Relaxed structures: Pm-3n W(110) on Fd-3m Ge(110)

2 cells of W(110) on 3 of Ge(110), with [1-10] along [1-1-2]; the film is strained by −2.7% and −2.7% in the plane and +2.5% along its normal. The learned potential PET-MAD placed the film on the substrate, for up to three pairs of terminations. DFT then relaxed up to 6 Å on each side of the interface, with the rest of the substrate held and the rest of the film rigid, and the same atoms of each slab alone.

The interface (Ge66H6W64), relaxed in r2SCAN+rVV10:
136
Lattice="4.0008 5.658 0 -8.0016 5.658 0 0 0 50.4" pbc="T T F"
H 0.011 1.942 7.205
H -6 5.136 7.201
H -1.999 5.136 7.201
H 2.002 5.136 7.201
H -3.99 7.6 7.205
H 0.011 7.6 7.205
Ge -3.997 2.852 8.447
Ge 0.004 2.852 8.447
Ge -1.997 4.229 8.446
Ge 2.004 4.229 8.446
Ge -3.997 8.509 8.447
Ge -1.997 9.887 8.446
Ge 0.004 1.418 10.417
Ge -5.998 5.659 10.418
Ge -1.997 5.659 10.418
Ge 2.004 5.659 10.418
Ge -3.997 7.076 10.417
Ge 0.004 7.076 10.417
Ge -3.999 2.829 12.42
Ge 0.002 2.829 12.42
Ge -5.999 4.246 12.42
Ge -1.998 4.246 12.42
Ge 2.003 4.246 12.42
Ge -3.999 8.487 12.42
Ge 0 1.415 14.421
Ge -6.001 5.658 14.421
Ge -2 5.658 14.421
Ge 2 5.658 14.421
Ge -4.001 7.072 14.421
Ge 0 7.072 14.421
Ge -4.001 2.829 16.421
Ge 0 2.829 16.421
Ge -6.001 4.244 16.421
Ge -2 4.244 16.421
Ge 2 4.244 16.421
Ge -4.001 8.487 16.421
Ge 0 1.415 18.422
Ge -6.001 5.658 18.422
Ge -2 5.658 18.422
Ge 2 5.658 18.422
Ge -4.001 7.072 18.422
Ge 0 7.072 18.422
Ge -4.001 2.829 20.422
Ge 0 2.829 20.422
Ge -6.001 4.244 20.422
Ge -2 4.244 20.422
Ge 2 4.244 20.422
Ge -4.001 8.487 20.422
Ge 0 1.415 22.422
Ge -6.001 5.658 22.422
Ge -2 5.658 22.422
Ge 2 5.658 22.422
Ge -4.001 7.072 22.422
Ge 0 7.072 22.422
Ge -4.004 2.927 24.302
Ge 0.045 2.853 24.371
Ge -4.063 8.524 24.355
Ge -2.063 9.88 24.425
Ge -1.946 4.226 24.465
Ge 1.988 4.366 24.565
Ge -3.909 6.701 25.93
Ge -0.046 7.037 26.112
Ge -6.028 5.635 26.445
Ge 0.122 1.615 26.479
Ge -1.862 5.473 26.625
Ge 2.012 5.869 26.717
Ge 1.079 3.639 27.832
Ge -3.88 7.484 28.125
Ge -0.665 8.116 28.177
Ge -5.806 5.22 28.987
Ge -0.107 1.463 29.148
Ge -2.228 3.229 29.208
W -1.446 5.796 29.521
W 1.474 5.62 29.562
W -5.389 8.686 29.848
W -2.533 8.509 29.888
W 0.026 3.69 30.587
W -4.003 6.358 30.587
W -3.982 10.695 30.62
W -0.018 7.83 30.709
W -1.517 1.513 31.536
W -5.461 4.347 31.644
W -2.464 4.383 31.59
W -6.503 7.175 31.595
W 2.012 4.349 32.461
W 0.014 5.753 32.465
W -2.004 7.151 32.491
W -3.996 8.566 32.485
W -3.498 2.922 33.395
W -0.492 2.942 33.368
W -7.515 5.742 33.387
W -4.478 5.779 33.406
W -1.996 5.043 34.334
W 2.006 6.475 34.315
W -6.006 7.877 34.315
W -1.997 9.295 34.332
W 0.508 4.353 35.239
W -3.493 7.182 35.239
W -0.504 7.168 35.239
W -4.505 9.997 35.239
W 0.004 1.519 36.16
W -2.001 2.929 36.163
W -3.996 4.348 36.16
W -6.002 5.757 36.163
W -1.492 5.769 37.082
W 1.496 5.754 37.081
W -5.492 8.598 37.082
W -2.505 8.583 37.081
W 0 3.64 37.986
W -4.001 6.469 37.986
W 0.002 7.883 37.988
W -3.999 10.712 37.988
W -1.496 1.518 38.901
W -5.497 4.346 38.901
W -2.5 4.345 38.9
W -6.501 7.173 38.9
W 2.006 4.346 39.803
W 0.004 5.756 39.805
W -1.995 7.175 39.803
W -3.997 8.585 39.805
W -3.517 2.899 40.694
W -0.475 2.963 40.693
W -7.517 5.728 40.694
W -4.476 5.792 40.693
W -1.982 5.076 41.69
W 1.992 6.443 41.691
W -5.983 7.905 41.69
W -2.009 9.271 41.691
W 0.538 4.392 42.542
W -0.53 7.121 42.539
W -3.462 7.221 42.542
W -4.531 9.95 42.539
W 0.012 1.513 43.238
W -1.99 2.925 43.232
W -3.989 4.342 43.238
W -5.991 5.753 43.232

The strained slab of Pm-3n W(110) alone (W64), relaxed in r2SCAN+rVV10:
64
Lattice="4.0008 5.658 0 -8.0016 5.658 0 0 0 26.88" pbc="T T F"
W 1.409 5.626 6.739
W -1.316 6.015 6.738
W -2.592 8.455 6.739
W -5.317 8.844 6.738
W 0.009 3.644 7.423
W -3.992 6.473 7.423
W 0.084 7.996 7.423
W -3.917 10.825 7.423
W -1.461 1.567 8.408
W -5.462 4.396 8.408
W -2.447 4.415 8.408
W -6.448 7.244 8.408
W 2.047 4.406 9.314
W 0.046 5.82 9.315
W -1.954 7.235 9.314
W -3.955 8.649 9.315
W -3.459 2.985 10.213
W -0.45 2.997 10.214
W -7.46 5.814 10.213
W -4.45 5.826 10.214
W -1.954 5.112 11.152
W 2.047 6.528 11.152
W -5.955 7.941 11.152
W -1.954 9.357 11.152
W 0.552 4.413 12.065
W -3.449 7.242 12.065
W -0.46 7.228 12.065
W -4.461 10.057 12.065
W 0.048 1.578 12.985
W -1.957 2.988 12.988
W -3.952 4.407 12.985
W -5.957 5.817 12.988
W -1.447 5.829 13.908
W 1.54 5.814 13.907
W -2.461 8.643 13.907
W -5.448 8.658 13.908
W 0.044 3.699 14.811
W -3.957 6.528 14.811
W 0.046 7.943 14.814
W -3.955 10.772 14.814
W -1.452 1.577 15.726
W -5.453 4.406 15.726
W -2.456 4.404 15.725
W -6.457 7.233 15.725
W 2.05 4.405 16.628
W 0.048 5.816 16.631
W -1.951 7.234 16.628
W -3.953 8.645 16.631
W -3.472 2.959 17.52
W -0.431 3.023 17.519
W -7.473 5.788 17.52
W -4.432 5.852 17.519
W -1.938 5.136 18.516
W 2.036 6.502 18.517
W -5.939 7.965 18.516
W -1.965 9.331 18.517
W 0.583 4.451 19.368
W -0.486 7.181 19.365
W -3.418 7.28 19.368
W -4.487 10.009 19.365
W 0.056 1.573 20.063
W -1.946 2.984 20.058
W -3.945 4.402 20.063
W -5.947 5.813 20.058

The interface (Ge66H6W64), relaxed in r2SCAN+rVV10:
136
Lattice="4.0008 5.658 0 -8.0016 5.658 0 0 0 50.4" pbc="T T F"
H 0.011 1.942 6.922
H -6 5.136 6.918
H -1.999 5.136 6.918
H 2.002 5.136 6.918
H -3.99 7.6 6.922
H 0.011 7.6 6.922
Ge -3.997 2.852 8.164
Ge 0.004 2.852 8.164
Ge -1.997 4.229 8.164
Ge 2.004 4.229 8.164
Ge -3.997 8.509 8.164
Ge -1.997 9.887 8.164
Ge 0.004 1.418 10.135
Ge -5.998 5.659 10.136
Ge -1.997 5.659 10.136
Ge 2.004 5.659 10.136
Ge -3.997 7.076 10.135
Ge 0.004 7.076 10.135
Ge -3.999 2.829 12.138
Ge 0.002 2.829 12.138
Ge -5.999 4.246 12.137
Ge -1.998 4.246 12.137
Ge 2.003 4.246 12.137
Ge -3.999 8.487 12.138
Ge 0 1.415 14.139
Ge -6.001 5.658 14.139
Ge -2 5.658 14.139
Ge 2 5.658 14.139
Ge -4.001 7.072 14.139
Ge 0 7.072 14.139
Ge -4.001 2.829 16.139
Ge 0 2.829 16.139
Ge -6.001 4.244 16.139
Ge -2 4.244 16.139
Ge 2 4.244 16.139
Ge -4.001 8.487 16.139
Ge 0 1.415 18.139
Ge -6.001 5.658 18.139
Ge -2 5.658 18.139
Ge 2 5.658 18.139
Ge -4.001 7.072 18.139
Ge 0 7.072 18.139
Ge -4.001 2.829 20.14
Ge 0 2.829 20.14
Ge -6.001 4.244 20.14
Ge -2 4.244 20.14
Ge 2 4.244 20.14
Ge -4.001 8.487 20.14
Ge 0 1.415 22.14
Ge -6.001 5.658 22.14
Ge -2 5.658 22.14
Ge 2 5.658 22.14
Ge -4.001 7.072 22.14
Ge 0 7.072 22.14
Ge 2.01 4.186 24.04
Ge -0.023 2.85 24.138
Ge -3.953 8.5 24.061
Ge -5.964 4.263 24.188
Ge -2.02 4.271 24.215
Ge 0.004 8.454 24.219
Ge 1.893 5.84 25.825
Ge -4.113 6.986 25.927
Ge 0.028 1.342 26.068
Ge -2.12 5.605 26.342
Ge -6.045 5.417 26.435
Ge -0.093 7.144 26.392
Ge -3.938 8.728 27.658
Ge 2.011 4.447 27.773
Ge -3.438 3.604 28.02
Ge 0.118 2.67 28.215
W 1.84 6.924 28.669
Ge -5.783 6.981 28.691
W -1.923 9.791 28.843
Ge -1.917 5.543 29.043
W 0.453 4.76 29.817
W -0.467 7.613 29.799
W -4.334 10.529 29.766
W -3.427 7.494 29.885
W -1.898 3.266 30.583
W 0.109 1.847 30.714
W -3.886 4.696 30.766
W -5.907 6.048 30.962
W -5.417 8.971 31.531
W 1.61 6.152 31.564
W -1.381 6.155 31.675
W -2.425 8.956 31.657
W 0.115 4.014 32.527
W 0.116 8.276 32.545
W -3.886 6.856 32.602
W -3.947 11.059 32.578
W -1.391 1.915 33.431
W -5.4 4.718 33.495
W -2.392 4.704 33.485
W -6.407 7.56 33.464
W 2.092 4.713 34.377
W 0.108 6.14 34.363
W -1.895 7.556 34.397
W -3.909 8.956 34.402
W -3.391 3.311 35.32
W -0.403 3.296 35.319
W -7.392 6.141 35.32
W -4.404 6.125 35.319
W -1.897 5.425 36.226
W 2.102 6.84 36.224
W -5.898 8.254 36.226
W -1.899 9.669 36.224
W 0.609 4.725 37.13
W -0.403 7.539 37.13
W -3.392 7.554 37.13
W -4.404 10.368 37.13
W 0.102 1.886 38.062
W -1.898 3.295 38.063
W -3.899 4.715 38.062
W -5.899 6.124 38.063
W -1.403 6.123 38.947
W -5.404 8.952 38.947
W 1.618 6.15 38.958
W -2.383 8.979 38.958
W 0.099 8.245 39.817
W -3.902 11.073 39.817
W 0.095 3.997 39.852
W -3.905 6.826 39.852
W -2.417 4.685 40.796
W -6.418 7.514 40.796
W -1.395 1.886 40.935
W -5.396 4.715 40.935
W 2.108 4.702 41.558
W 0.1 6.119 41.551
W -1.893 7.531 41.558
W -3.9 8.948 41.551
W -3.465 3.208 42.488
W -7.466 6.037 42.488
W -0.26 3.491 42.625
W -4.261 6.32 42.625
W -2.015 5.265 43.34
W -6.016 8.094 43.34

The strained slab of Pm-3n W(110) alone (W64), relaxed in r2SCAN+rVV10:
64
Lattice="4.0008 5.658 0 -8.0016 5.658 0 0 0 28" pbc="T T F"
W 1.455 5.88 6.833
W -2.546 8.709 6.833
W -0.82 6.904 7.59
W -4.821 9.733 7.59
W -0.045 3.78 7.721
W -4.046 6.609 7.721
W -0.474 1.047 8.609
W -2.451 2.447 8.606
W -4.475 3.876 8.609
W -6.452 5.276 8.606
W -1.977 5.269 9.211
W -5.978 8.098 9.211
W 1.013 5.25 9.392
W -2.988 8.079 9.392
W -0.463 7.405 10.348
W -4.464 10.235 10.348
W -0.457 3.172 10.386
W -4.458 6.001 10.386
W -2.94 3.902 11.22
W -6.941 6.731 11.22
W 2.043 6.705 11.249
W -1.958 9.534 11.249
W 1.542 3.868 12.162
W -0.466 5.288 12.162
W -2.459 6.697 12.162
W -4.467 8.117 12.162
W -0.96 2.46 13.095
W -4.961 5.289 13.095
W 0.053 8.134 13.095
W -3.948 10.963 13.095
W -2.454 4.589 14.002
W 1.545 6.004 13.999
W -6.455 7.418 14.002
W -2.456 8.833 13.999
W 0.052 3.889 14.905
W -3.949 6.718 14.905
W -0.96 6.704 14.905
W -4.961 9.533 14.905
W -0.455 1.05 15.838
W -2.455 2.459 15.839
W -4.456 3.879 15.838
W -6.456 5.288 15.839
W -1.96 5.287 16.723
W 1.061 5.314 16.734
W -5.96 8.116 16.723
W -2.94 8.143 16.734
W -0.462 3.161 17.628
W -4.462 5.99 17.628
W -0.458 7.409 17.593
W -4.459 10.238 17.593
W -2.974 3.849 18.572
W -6.974 6.678 18.572
W 2.049 6.708 18.71
W -1.952 9.537 18.71
W 1.551 3.867 19.334
W -0.457 5.283 19.327
W -2.45 6.696 19.334
W -4.457 8.112 19.327
W -0.021 8.03 20.264
W -4.022 10.859 20.264
W -0.817 2.656 20.401
W -4.818 5.485 20.401
W -2.572 4.429 21.115
W -6.573 7.258 21.115
